Relaxed structures from a DFT study of Cu on Ga's site at the Ga core of the 30° Shockley partial in GaAs (F-43m)

They can include metastable forms and reference structures, such as a clean host or a free molecule. Learned potentials proposed many of the starting structures, and made any amorphous part.

The defect in the dipole's cell (As288CuGa287, charge -2), relaxed in r2SCAN:
576
Lattice="21.4436 -19.6645 0.9696 20.3312 19.6645 -0.8532 0 0 16.0337" pbc="T T T"
As 12.496 9.41 -0.358
Ga 28.722 10.22 -0.287
As 17.2 6.132 -0.182
As 24.158 6.113 -0.153
Ga 19.525 6.937 -0.15
Ga 26.466 6.932 -0.206
As 19.492 9.392 -0.163
As 26.425 9.389 -0.211
Ga 14.832 10.219 -0.231
Ga 21.81 10.204 -0.158
As 14.856 12.677 -0.204
Ga 24.115 13.479 -0.151
As 21.923 2.846 -0.07
Ga 17.268 3.68 -0.116
Ga 24.242 3.652 -0.097
As 21.807 12.661 -0.123
Ga 17.186 13.489 -0.132
As 24.137 15.935 -0.076
Ga 22.033 0.39 0.048
As 17.25 15.945 -0.047
Ga 19.579 16.778 -0.02
As 12.969 -0.454 0.142
Ga 15.216 0.414 0.054
Ga 26.849 -2.784 0.239
Ga 12.987 -2.916 0.288
As 29.295 -6.922 0.402
As 31.625 -3.566 0.398
Ga 10.728 -6.306 0.47
Ga 31.622 -6.035 0.497
As 10.756 -3.895 0.477
As 8.391 -7.007 0.595
Ga 6.099 -2.897 0.72
Ga 33.975 -2.808 0.861
As 6.14 -0.422 0.859
Ga 3.901 0.448 0.965
As 41.223 -0.422 1.098
Ga 38.928 0.408 1.157
As 4.218 2.89 1.203
As 34.142 -0.366 1.276
Ga 6.579 3.695 1.266
As 6.636 6.151 1.368
Ga 34.457 3.731 1.501
As 34.516 6.18 1.532
Ga 8.981 6.941 1.557
Ga 11.33 10.265 1.618
As 11.428 2.813 1.684
As 32.17 2.968 1.657
As 13.692 6.132 1.723
Ga 29.902 6.987 1.663
As 29.89 9.433 1.694
As 9.582 -0.619 1.765
Ga 13.746 3.676 1.799
Ga 27.715 3.663 1.783
As 27.618 6.132 1.792
Ga 16.023 6.946 1.807
As 16.004 9.402 1.786
As 22.964 9.385 1.842
Ga 18.33 10.212 1.839
Ga 25.274 10.201 1.803
As 25.262 12.655 1.835
As 29.991 -0.409 1.868
As 25.402 2.842 1.907
As 18.438 2.856 1.912
Ga 20.757 3.663 1.92
As 20.686 6.119 1.862
Ga 23.003 6.928 1.85
As 18.341 12.669 1.874
Ga 20.661 13.487 1.893
Ga 25.54 0.371 1.96
As 20.71 15.944 1.976
Ga 23.024 16.777 1.957
As 16.277 -0.415 2.115
As 23.218 -0.418 2.055
Ga 11.766 0.399 2.076
Ga 18.579 0.406 2.071
As 18.724 -16.79 2.206
Ga 21.033 -15.957 2.174
As 21.041 -3.685 2.191
Ga 16.409 -2.868 2.217
Ga 23.358 -2.866 2.185
As 21.101 -13.501 2.25
Ga 16.484 -12.677 2.311
Ga 23.42 -12.679 2.261
As 16.496 -10.224 2.334
As 23.447 -10.224 2.288
Ga 18.803 -9.407 2.29
Ga 25.772 -9.402 2.332
As 18.785 -6.954 2.274
As 25.769 -6.95 2.304
Ga 21.098 -6.136 2.256
As 14.115 -3.703 2.308
As 28.064 -3.661 2.271
Ga 30.385 -2.747 2.342
Ga 14.153 -6.158 2.352
Ga 28.094 -6.104 2.377
Ga 9.556 -3.008 2.408
Ga 32.105 0.615 2.37
As 30.449 -10.25 2.484
Ga 11.872 -9.444 2.466
As 11.86 -6.998 2.496
As 32.792 -6.929 2.536
Ga 7.233 -6.201 2.614
As 7.25 -3.754 2.669
Ga 7.494 0.419 2.746
Ga 35.132 -6.143 2.758
As 35.188 -3.689 2.841
Ga 37.539 -2.889 2.936
As 2.833 -0.421 2.974
Ga 0.547 0.422 3.034
As 37.782 -0.435 3.142
Ga 35.489 0.362 3.233
As 7.795 2.833 3.259
As 35.605 2.853 3.454
Ga 10.17 3.593 3.609
As 10.164 6.077 3.594
Ga 33.366 6.977 3.556
Ga 31.069 3.821 3.672
As 31.043 6.246 3.672
Ga 12.495 6.936 3.7
As 12.496 9.408 3.65
Ga 28.735 10.221 3.716
As 28.832 2.835 3.814
As 14.929 2.854 3.847
As 17.194 6.124 3.827
Ga 26.47 6.947 3.793
As 19.494 9.391 3.844
As 26.43 9.402 3.799
Ga 14.829 10.223 3.778
As 14.848 12.683 3.806
Ga 28.953 0.331 3.933
As 21.926 2.851 3.935
Ga 17.26 3.669 3.896
Ga 24.24 3.657 3.893
As 24.164 6.118 3.854
Ga 19.52 6.934 3.858
Ga 21.812 10.207 3.85
As 21.818 12.666 3.884
Ga 17.179 13.49 3.881
Ga 24.131 13.488 3.856
As 24.181 15.949 3.929
As 26.635 -0.417 4.046
Ga 22.065 0.397 4.042
As 17.234 15.945 3.972
Ga 19.56 16.776 3.993
As 19.764 -0.417 4.068
Ga 15.058 0.41 4.088
As 22.181 -16.78 4.171
Ga 17.563 -15.969 4.228
Ga 24.508 -15.947 4.183
As 17.576 -3.69 4.219
As 24.536 -3.686 4.216
Ga 19.88 -2.869 4.185
Ga 26.863 -2.854 4.237
As 12.731 -0.434 4.199
As 17.633 -13.507 4.297
As 24.582 -13.493 4.268
Ga 19.941 -12.684 4.263
Ga 26.914 -12.675 4.332
As 19.962 -10.226 4.291
Ga 22.278 -9.406 4.288
As 15.324 -6.966 4.341
As 22.265 -6.953 4.27
Ga 17.628 -6.143 4.28
Ga 24.588 -6.134 4.291
Ga 12.939 -2.883 4.3
As 13.044 -10.247 4.437
As 26.951 -10.217 4.35
Ga 15.342 -9.417 4.35
As 29.301 -6.926 4.407
As 31.67 -3.592 4.407
Ga 29.286 -9.393 4.46
Ga 10.669 -6.142 4.487
Ga 31.636 -6.06 4.51
As 10.636 -3.661 4.501
As 8.382 -6.992 4.604
Ga 6.169 -2.899 4.721
As 6.416 -0.434 4.817
Ga 32.252 0.645 4.848
Ga 34.037 -2.853 4.86
Ga 4.09 0.421 4.937
As 41.153 -0.423 5.126
Ga 38.861 0.413 5.196
As 4.247 2.878 5.201
As 34.381 -0.438 5.271
Ga 6.595 3.684 5.26
As 6.646 6.144 5.365
Ga 34.498 3.744 5.481
As 34.528 6.189 5.542
As 32.219 2.973 5.633
Ga 8.987 6.938 5.559
Ga 11.333 10.258 5.63
As 11.385 2.789 5.715
As 13.68 6.113 5.735
Ga 29.9 6.993 5.702
As 29.886 9.436 5.711
Ga 13.726 3.651 5.816
Ga 27.686 3.662 5.804
As 27.616 6.128 5.792
Ga 16.014 6.936 5.815
As 16.001 9.394 5.791
Ga 18.329 10.207 5.845
Ga 25.271 10.197 5.814
As 25.382 2.848 5.915
As 18.443 2.856 5.918
Ga 20.761 3.665 5.927
As 20.686 6.12 5.87
Ga 23.003 6.927 5.856
As 22.962 9.383 5.851
As 25.255 12.65 5.851
As 18.345 12.664 5.878
Ga 20.664 13.486 5.896
Ga 23.032 16.784 5.95
As 30.248 -0.354 5.953
Ga 18.596 0.406 6.045
Ga 25.501 0.39 6.039
As 20.718 15.944 5.973
As 16.301 -0.421 6.063
As 23.199 -0.421 6.077
As 18.711 -16.787 6.217
Ga 21.024 -15.954 6.185
As 21.043 -3.684 6.205
Ga 16.41 -2.873 6.211
Ga 23.36 -2.87 6.201
As 21.098 -13.498 6.26
Ga 16.494 -12.67 6.317
Ga 23.416 -12.671 6.27
As 16.5 -10.218 6.347
As 23.449 -10.216 6.297
Ga 18.807 -9.404 6.301
Ga 25.777 -9.396 6.342
As 18.786 -6.951 6.288
As 25.778 -6.941 6.313
Ga 14.157 -6.163 6.346
Ga 21.099 -6.136 6.268
As 14.117 -3.709 6.286
As 28.082 -3.652 6.286
Ga 30.416 -2.778 6.321
Ga 11.623 0.387 6.272
Ga 11.871 -9.45 6.44
As 11.862 -7.005 6.436
Ga 28.11 -6.108 6.384
As 30.452 -10.254 6.491
As 32.794 -6.938 6.553
Ga 7.227 -6.213 6.633
Ga 9.521 -3.006 6.625
As 7.224 -3.771 6.715
Ga 35.132 -6.147 6.78
As 35.181 -3.69 6.882
As 2.872 -0.413 6.912
Ga 7.35 0.44 6.947
Ga 37.527 -2.879 6.958
Ga 0.581 0.424 6.989
As 37.713 -0.419 7.198
As 9.514 -0.612 7.255
Ga 35.411 0.435 7.326
As 7.757 2.859 7.287
As 35.595 2.897 7.477
Ga 10.148 3.609 7.632
As 10.155 6.087 7.607
Ga 33.363 6.986 7.566
Ga 31.084 3.721 7.672
As 31.063 6.178 7.676
Ga 12.492 6.934 7.71
As 12.499 9.403 7.659
Ga 28.722 10.217 7.729
As 28.812 2.879 7.835
As 17.199 6.132 7.835
Ga 26.465 6.924 7.808
As 26.425 9.382 7.806
Ga 14.834 10.215 7.786
As 14.86 12.674 7.813
Ga 29.019 0.432 7.915
As 21.92 2.848 7.947
As 14.95 2.853 7.853
Ga 17.266 3.68 7.901
Ga 24.234 3.657 7.92
As 24.156 6.114 7.864
Ga 19.523 6.938 7.867
As 19.491 9.393 7.854
Ga 21.809 10.204 7.859
As 21.806 12.661 7.895
Ga 17.19 13.488 7.885
Ga 24.114 13.481 7.866
As 24.136 15.937 7.941
As 26.707 -0.406 8.04
As 17.256 15.943 7.97
Ga 19.583 16.778 7.997
As 19.728 -0.415 8.085
Ga 15.213 0.414 8.071
Ga 22.039 0.394 8.067
As 22.19 -16.78 8.17
Ga 17.569 -15.962 8.244
Ga 24.517 -15.95 8.181
As 17.561 -3.684 8.229
As 24.548 -3.678 8.227
Ga 19.87 -2.866 8.196
As 12.966 -0.455 8.159
As 17.634 -13.502 8.309
As 24.585 -13.495 8.267
Ga 19.942 -12.681 8.274
Ga 26.92 -12.686 8.333
As 19.966 -10.224 8.301
Ga 22.283 -9.403 8.299
As 22.273 -6.949 8.279
Ga 17.617 -6.139 8.29
Ga 24.597 -6.13 8.302
Ga 12.985 -2.917 8.305
Ga 26.876 -2.851 8.256
As 13.024 -10.224 8.446
As 26.951 -10.224 8.357
Ga 15.332 -9.414 8.36
As 15.31 -6.96 8.352
As 29.296 -6.93 8.42
As 31.646 -3.587 8.418
Ga 29.286 -9.4 8.468
Ga 10.727 -6.307 8.487
Ga 31.629 -6.062 8.516
As 10.755 -3.896 8.493
As 8.39 -7.01 8.612
Ga 6.099 -2.897 8.737
Ga 34 -2.808 8.879
As 6.139 -0.422 8.877
Ga 3.901 0.448 8.983
As 41.23 -0.422 9.114
Ga 38.938 0.41 9.173
As 4.218 2.89 9.22
As 34.165 -0.366 9.284
Ga 6.579 3.694 9.283
As 6.635 6.15 9.386
Ga 34.478 3.738 9.52
As 34.521 6.184 9.552
Ga 8.981 6.939 9.575
Ga 11.332 10.256 9.635
As 11.427 2.812 9.701
As 32.183 2.991 9.689
As 13.692 6.13 9.741
Ga 29.906 6.986 9.693
As 29.888 9.43 9.711
As 9.581 -0.619 9.783
Ga 13.746 3.675 9.817
As 27.621 6.126 9.807
Ga 16.022 6.945 9.825
As 16.004 9.401 9.804
Ga 25.273 10.201 9.818
As 25.261 12.655 9.85
As 25.389 2.849 9.932
As 18.437 2.856 9.928
Ga 20.756 3.665 9.941
Ga 27.695 3.661 9.879
As 20.684 6.12 9.879
Ga 23.002 6.927 9.872
As 22.964 9.385 9.859
Ga 18.33 10.212 9.856
As 18.342 12.669 9.893
Ga 20.661 13.487 9.91
As 30.041 -0.402 9.978
As 20.711 15.944 9.994
Ga 23.024 16.778 9.975
As 16.275 -0.415 10.13
As 23.23 -0.417 10.072
Ga 11.764 0.398 10.093
Ga 18.577 0.406 10.087
Ga 25.546 0.393 10.051
As 18.727 -16.789 10.223
Ga 21.035 -15.955 10.191
As 21.047 -3.682 10.208
Ga 16.408 -2.868 10.233
Ga 23.365 -2.867 10.214
As 21.103 -13.5 10.267
Ga 16.489 -12.673 10.328
Ga 23.422 -12.678 10.277
As 23.449 -10.222 10.306
Ga 18.806 -9.405 10.307
Ga 25.774 -9.403 10.35
As 18.788 -6.952 10.291
As 25.77 -6.949 10.325
Ga 21.102 -6.134 10.275
As 14.114 -3.704 10.324
As 28.058 -3.669 10.309
Ga 30.385 -2.807 10.345
As 16.498 -10.221 10.352
Ga 14.152 -6.16 10.369
Ga 28.099 -6.119 10.399
Ga 9.555 -3.008 10.425
Ga 32.176 0.651 10.404
As 30.45 -10.252 10.503
Ga 11.872 -9.446 10.484
As 11.858 -7 10.512
As 32.797 -6.939 10.555
Ga 7.233 -6.201 10.631
As 7.249 -3.755 10.686
Ga 35.136 -6.148 10.774
Ga 7.494 0.419 10.764
As 35.194 -3.693 10.861
Ga 37.545 -2.89 10.952
As 2.833 -0.42 10.993
Ga 0.547 0.423 11.053
As 37.794 -0.436 11.156
Ga 35.505 0.362 11.252
As 7.795 2.833 11.276
As 35.609 2.853 11.476
Ga 10.17 3.593 11.626
As 10.164 6.077 11.613
Ga 33.368 6.978 11.579
Ga 31.073 3.823 11.717
As 31.045 6.248 11.699
Ga 12.495 6.935 11.719
As 12.496 9.407 11.67
Ga 28.735 10.221 11.736
As 17.194 6.124 11.845
Ga 26.469 6.947 11.818
As 26.429 9.402 11.81
Ga 14.829 10.223 11.795
As 14.848 12.683 11.825
As 28.834 2.846 11.875
As 14.929 2.854 11.864
Ga 17.26 3.669 11.914
Ga 24.239 3.654 11.943
As 24.164 6.116 11.872
Ga 19.52 6.934 11.878
As 19.494 9.391 11.862
Ga 21.812 10.207 11.868
As 21.818 12.666 11.901
Ga 17.178 13.49 11.899
Ga 24.131 13.488 11.873
As 24.181 15.949 11.946
As 21.925 2.85 11.953
As 17.233 15.945 11.991
Ga 19.559 16.776 12.012
As 19.765 -0.417 12.08
As 26.645 -0.409 12.105
Ga 28.962 0.348 12.059
Ga 15.058 0.41 12.105
Ga 22.067 0.396 12.067
As 22.181 -16.779 12.189
Ga 17.566 -15.968 12.245
Ga 24.508 -15.947 12.201
As 17.576 -3.69 12.234
As 24.538 -3.683 12.242
Ga 19.88 -2.869 12.203
As 12.731 -0.434 12.215
As 17.634 -13.507 12.314
As 24.582 -13.492 12.285
Ga 19.942 -12.683 12.28
Ga 26.914 -12.675 12.349
As 19.963 -10.225 12.308
Ga 22.279 -9.404 12.307
As 22.267 -6.952 12.288
Ga 17.628 -6.142 12.296
Ga 24.589 -6.132 12.315
Ga 12.939 -2.883 12.317
Ga 26.863 -2.848 12.287
As 26.95 -10.216 12.369
Ga 15.342 -9.416 12.368
As 15.324 -6.965 12.357
As 29.3 -6.923 12.432
As 31.66 -3.588 12.422
As 13.045 -10.246 12.455
Ga 29.285 -9.391 12.479
Ga 10.669 -6.143 12.504
Ga 31.635 -6.057 12.518
As 10.636 -3.661 12.517
As 8.382 -6.992 12.62
Ga 6.169 -2.899 12.739
As 6.416 -0.434 12.835
Ga 34.033 -2.846 12.87
Ga 32.224 0.599 12.882
Ga 4.09 0.421 12.955
As 41.151 -0.423 13.145
Ga 38.859 0.413 13.217
As 4.247 2.878 13.218
As 34.383 -0.434 13.276
Ga 6.594 3.685 13.277
As 6.646 6.145 13.382
Ga 34.483 3.74 13.5
As 34.528 6.186 13.562
Ga 8.986 6.941 13.576
Ga 11.329 10.266 13.645
As 11.386 2.789 13.732
As 32.217 2.948 13.661
Ga 29.899 6.996 13.732
As 29.888 9.439 13.73
Ga 13.726 3.652 13.834
As 13.68 6.115 13.753
As 27.612 6.14 13.809
Ga 16.014 6.936 13.833
As 16 9.394 13.809
Ga 25.272 10.196 13.829
As 25.394 2.837 13.942
As 18.443 2.856 13.935
Ga 20.761 3.663 13.948
Ga 27.702 3.677 13.897
As 20.688 6.119 13.886
Ga 23.005 6.926 13.877
As 22.963 9.383 13.867
Ga 18.329 10.207 13.863
As 25.256 12.649 13.865
As 18.344 12.664 13.896
Ga 20.663 13.486 13.913
As 30.257 -0.282 14.048
As 20.718 15.944 13.991
Ga 23.032 16.784 13.968
As 16.302 -0.42 14.077
As 23.195 -0.42 14.093
Ga 18.597 0.405 14.059
Ga 25.512 0.369 14.137
As 18.71 -16.787 14.236
Ga 21.023 -15.954 14.203
As 21.038 -3.687 14.221
Ga 16.411 -2.873 14.227
Ga 23.352 -2.867 14.229
As 21.097 -13.498 14.277
Ga 16.492 -12.672 14.334
Ga 23.416 -12.67 14.287
As 23.449 -10.215 14.315
Ga 18.805 -9.405 14.318
As 18.784 -6.953 14.304
As 25.78 -6.936 14.334
Ga 21.096 -6.137 14.287
As 14.117 -3.708 14.302
As 28.085 -3.629 14.322
Ga 30.406 -2.696 14.314
Ga 11.625 0.387 14.289
As 16.499 -10.22 14.364
Ga 25.777 -9.391 14.36
Ga 14.158 -6.162 14.363
Ga 28.109 -6.081 14.405
As 30.451 -10.251 14.509
Ga 11.872 -9.447 14.458
As 11.863 -7.003 14.453
As 32.788 -6.928 14.569
Ga 9.522 -3.006 14.642
Ga 7.227 -6.213 14.65
As 7.224 -3.771 14.732
Ga 35.127 -6.142 14.795
As 35.171 -3.687 14.898
As 2.871 -0.413 14.93
Ga 37.517 -2.878 14.974
Ga 0.578 0.423 15.007
Ga 7.35 0.44 14.964
As 37.7 -0.418 15.216
As 9.515 -0.612 15.273
Ga 35.393 0.433 15.348
As 7.757 2.859 15.304
As 35.588 2.895 15.495
Ga 10.148 3.611 15.648
As 10.155 6.088 15.623
Ga 33.358 6.991 15.583
Ga 31.019 3.703 15.685
As 31.07 6.17 15.693
Ga 12.491 6.939 15.727
As 28.808 2.786 15.843
Cu 29.014 0.446 15.917
As 14.951 2.853 15.87
As 19.723 -0.416 16.1
As 26.804 -0.363 16.067
As 22.189 -16.781 16.188
Ga 24.516 -15.949 16.198
As 17.56 -3.684 16.245
As 24.542 -3.685 16.242
Ga 19.867 -2.866 16.212
Ga 17.562 -15.966 16.262
As 17.63 -13.506 16.326
As 24.585 -13.494 16.284
Ga 19.938 -12.684 16.291
Ga 26.919 -12.684 16.35
As 19.962 -10.229 16.317
Ga 22.277 -9.407 16.316
As 22.267 -6.956 16.295
Ga 17.617 -6.138 16.307
Ga 24.586 -6.129 16.319
As 26.952 -10.222 16.374
Ga 15.332 -9.411 16.377
As 15.31 -6.958 16.369
As 13.027 -10.219 16.463
Ga 29.284 -9.39 16.484
